Relaxed structures: Fm-3m DyH2(111) on P63/mmc Mo2GaC(0001)

3 cells of DyH2(111) on 4 of Mo2GaC(0001), with [11-2] along [11-20]; the film is strained by −3.8% and −3.8% in the plane and +1.5% along its normal. The learned potential PET-MAD placed the film on the substrate, for up to three pairs of terminations. DFT then relaxed up to 6 Å on each side of the interface, with the rest of the substrate held and the rest of the film rigid, and the same atoms of each slab alone.

The interface (8 C, 12 Dy, 8 Ga, 24 H and 16 Mo atoms), relaxed in r2SCAN+rVV10:
68
Lattice="6.0923 0 0 -3.0461 5.276 0 0 0 38.4" pbc="T T F"
Ga 0.003 1.762 7.286
Ga 3.049 1.762 7.286
Ga -1.52 4.4 7.286
Ga 1.526 4.4 7.286
Mo 1.526 0.886 9.373
Mo 4.572 0.886 9.373
Mo 0.003 3.524 9.373
Mo 3.049 3.524 9.373
C 0 0.005 10.536
C 3.046 0.005 10.536
C -1.523 2.643 10.536
C 1.523 2.643 10.536
Mo 0.002 1.764 11.719
Mo 3.048 1.764 11.719
Mo -1.521 4.402 11.719
Mo 1.525 4.402 11.719
Ga 1.523 0.879 13.815
Ga 4.569 0.879 13.815
Ga 0 3.517 13.815
Ga 3.046 3.517 13.815
Mo 0.001 1.77 15.902
Mo 3.026 1.77 15.899
Mo -1.53 4.407 15.913
Mo 1.519 4.388 15.908
C 3.009 0.059 17.084
C -1.463 2.648 17.077
C 1.518 2.641 17.121
C 3.012 5.221 17.085
Mo 1.382 0.885 18.25
Mo 4.563 0.885 18.194
Mo 3.117 3.399 18.249
Mo 0.063 3.637 18.244
H 0.731 0.881 19.992
H 3.438 2.839 19.992
H 0.387 4.203 19.987
Dy 2.638 0.881 20.954
Dy -0.561 2.546 20.952
Dy 2.477 4.487 20.953
H 1.52 2.64 21.719
H -1.528 4.397 21.712
H 4.565 0.884 21.863
H 2.544 0.881 23.178
H -0.515 2.637 23.178
H 2.535 4.407 23.177
Dy 4.569 0.885 24.02
Dy 1.523 2.643 23.966
Dy -1.525 4.402 23.973
H 0.517 0.885 24.8
H 3.548 2.651 24.8
H 0.501 4.392 24.8
H 4.568 0.883 26.209
H 1.522 2.642 26.209
H -1.524 4.4 26.209
Dy 0.507 0.883 27.012
Dy 3.553 2.642 27.012
Dy 0.507 4.401 27.012
H 2.537 0.884 27.848
H -0.509 2.643 27.848
H 2.537 4.402 27.848
H 0.507 0.881 29.282
H 3.553 2.64 29.282
H 0.507 4.399 29.282
Dy 2.541 0.882 30.037
Dy -0.505 2.641 30.037
Dy 2.541 4.4 30.037
H 4.568 0.885 31.022
H 1.522 2.643 31.022
H -1.524 4.402 31.022

The strained slab of Fm-3m DyH2(111) alone (12 Dy and 24 H atoms), relaxed in r2SCAN+rVV10:
36
Lattice="6.0923 0 0 -3.0461 5.276 0 0 0 25.6" pbc="T T F"
H 0.513 0.887 7.345
H 3.559 2.646 7.345
H 0.513 4.404 7.345
Dy 2.544 0.887 8.346
Dy -0.503 2.646 8.346
Dy 2.543 4.404 8.346
H 4.574 0.886 9.057
H 1.528 2.645 9.057
H -1.519 4.404 9.057
H 2.54 0.881 10.488
H -0.506 2.639 10.488
H 2.54 4.398 10.488
Dy 4.571 0.881 11.307
Dy 1.525 2.639 11.307
Dy -1.521 4.398 11.306
H 0.51 0.882 12.119
H 3.557 2.641 12.119
H 0.51 4.399 12.119
H 4.573 0.881 13.521
H 1.527 2.64 13.521
H -1.519 4.399 13.521
Dy 0.512 0.881 14.324
Dy 3.558 2.64 14.324
Dy 0.512 4.399 14.324
H 2.542 0.882 15.16
H -0.504 2.641 15.16
H 2.542 4.4 15.16
H 0.512 0.88 16.594
H 3.558 2.638 16.594
H 0.512 4.397 16.594
Dy 2.545 0.881 17.349
Dy -0.501 2.639 17.349
Dy 2.545 4.398 17.349
H 4.572 0.883 18.334
H 1.526 2.642 18.334
H -1.52 4.4 18.334

The interface (8 C, 12 Dy, 8 Ga, 24 H and 16 Mo atoms), relaxed in r2SCAN+rVV10:
68
Lattice="6.0923 0 0 -3.0461 5.276 0 0 0 38.4" pbc="T T F"
Mo 0.003 1.762 7.345
Mo 3.049 1.762 7.345
Mo -1.52 4.4 7.345
Mo 1.526 4.4 7.345
C 0.001 0.004 8.438
C 3.047 0.004 8.438
C -1.522 2.642 8.438
C 1.524 2.642 8.438
Mo 1.525 0.881 9.675
Mo 4.572 0.881 9.675
Mo 0.002 3.519 9.675
Mo 3.048 3.519 9.675
Ga 0 1.759 11.757
Ga 3.046 1.759 11.757
Ga -1.523 4.397 11.757
Ga 1.523 4.397 11.757
Mo 1.521 0.885 13.83
Mo 4.568 0.902 13.841
Mo -0.017 3.509 13.839
Mo 3.063 3.515 13.838
C 0.005 0.043 15.009
C 1.554 2.62 15.007
C -0.033 5.263 15.002
C -1.523 2.642 15.057
Mo 1.523 4.401 16.091
Mo 3.051 1.726 16.196
Mo 0.028 1.784 16.199
Mo -1.549 4.414 16.189
Ga 4.977 0.702 18.33
Ga 2.666 3.253 18.325
Ga -0.051 3.993 18.325
Ga 1.511 0.884 18.387
H 4.552 2.657 20.385
Dy 3.473 0.905 20.841
Dy 0.515 2.597 20.842
Dy -2.52 4.465 20.845
H 1.504 4.415 21.498
H 5.474 1.026 21.716
H 2.677 2.672 21.716
H -0.588 4.274 21.714
H 1.506 0.897 21.783
H 3.551 0.885 23.074
H 0.494 2.68 23.074
H 3.513 4.413 23.076
Dy -0.52 0.914 23.944
Dy 2.525 2.649 23.944
Dy -0.537 4.422 23.944
H 1.503 0.902 24.706
H 4.55 2.662 24.691
H 1.506 4.419 24.687
H 5.564 0.9 26.116
H 2.518 2.659 26.116
H -0.529 4.417 26.116
Dy 1.503 0.9 26.92
Dy 4.549 2.659 26.92
Dy 1.503 4.418 26.92
H 3.533 0.901 27.756
H 0.487 2.66 27.756
H 3.533 4.419 27.756
H 1.503 0.898 29.19
H 4.549 2.657 29.19
H 1.503 4.416 29.19
Dy 3.536 0.899 29.945
Dy 0.49 2.658 29.945
Dy 3.536 4.417 29.945
H 5.563 0.902 30.93
H 2.517 2.66 30.93
H -0.529 4.419 30.93
